Relaxed point defects in Sr4Al6O12Se (I-43m)

Each is one defect in a periodic cell, named by the atoms that it adds and removes. Nearby atoms may have rearranged, and its site needn't be the most stable one. Unless it was free, the lattice is the bulk crystal's, which may come from another functional.

Al in place of one Se atom (Al25O48Se3Sr16, charge +3), relaxed in r2SCAN:
92
Lattice="-9.3192 -9.3192 0 -9.3192 0 -9.3192 0 -9.3192 -9.3192" pbc="T T T"
Sr -16.648 -16.624 -16.642
Sr -11.189 -11.157 -16.529
O -7.863 -7.823 -14.263
O -10.683 -10.689 -14.227
Al -9.346 -6.935 -14.061
Al -6.963 -9.286 -13.962
Al -9.252 -11.632 -13.935
Al -11.625 -9.262 -13.925
Se -14.098 -13.718 -13.73
O -7.783 -10.772 -13.591
O -10.811 -7.756 -13.622
O -8.99 -5.835 -12.771
O -9.616 -12.525 -12.495
O -6.035 -8.882 -12.547
O -12.416 -9.6 -12.423
Sr -6.587 -6.469 -12.152
Sr -12.01 -12.054 -12.022
Al -9.253 -13.968 -11.592
Sr -16.155 -11.572 -11.605
Al -4.639 -9.326 -11.624
Al -13.91 -9.241 -11.617
Al -9.379 -4.645 -11.604
Sr -11.216 -16.699 -11.204
Sr -7.555 -11.099 -11.138
Sr -11.103 -7.615 -11.128
O -5.04 -10.893 -10.919
O -13.603 -7.736 -10.793
O -7.862 -4.311 -10.828
O -10.724 -14.339 -10.724
O -7.846 -13.505 -10.674
O -14.17 -10.671 -10.67
O -4.22 -7.945 -10.665
O -10.651 -5.242 -10.608
O -6.111 -6.121 -9.676
O -12.445 -12.481 -9.6
Al -4.496 -11.646 -9.444
Al -11.593 -13.96 -9.257
Al -6.92 -13.984 -9.293
Se -9.267 -9.302 -9.289
Al -4.644 -6.982 -9.274
Al -14.053 -6.913 -9.326
Al -6.998 -4.656 -9.331
Al -11.627 -4.617 -9.333
Al -13.911 -11.622 -9.239
O -6.075 -3.2 -9.034
O -5.736 -12.748 -8.947
O -3.169 -6.103 -8.914
O -12.799 -5.792 -8.899
O -4.146 -10.709 -8.028
O -7.943 -4.974 -7.906
O -7.76 -14.173 -7.757
O -10.686 -13.528 -7.834
O -13.589 -10.76 -7.764
O -14.283 -7.802 -7.846
O -5.006 -7.85 -7.8
O -10.862 -4.202 -7.827
Sr -11.121 -11.107 -7.58
Sr -7.472 -7.43 -7.509
Al -4.66 -9.365 -7.009
Al -13.964 -9.265 -6.951
Al -9.372 -4.618 -6.976
Al -9.297 -14 -6.918
Sr -6.543 -2.79 -6.569
Sr -6.53 -12.248 -6.514
Sr -2.911 -6.54 -6.466
Sr -12.269 -6.346 -6.461
O -0.331 -6.298 -6.343
O -6.172 -0.279 -6.169
O -6.111 -9.817 -6.133
O -3.197 -9.044 -6.089
O -8.999 -3.122 -6.142
O -12.573 -8.812 -6.008
O -9.774 -6.036 -6.04
O -8.975 -12.766 -5.733
O -10.932 -10.873 -5.054
O -7.817 -7.833 -5.042
Se -4.947 -4.849 -4.937
Al -7.007 -9.341 -4.696
Al -11.635 -9.307 -4.638
Al -9.288 -6.967 -4.637
Al -9.46 -11.635 -4.517
O -8.023 -10.706 -4.233
O -10.669 -7.939 -4.197
Sr -3.426 -2.869 -3.408
O -6.038 -9.061 -3.257
O -3.171 -0.425 -3.168
O -8.899 -6.121 -3.147
Sr -6.465 -6.562 -2.897
O -0.708 -2.983 -2.829
Al -1.264 -2.018 -1.299
O -2.821 -2.978 -0.724
O -6.33 -6.272 -0.336
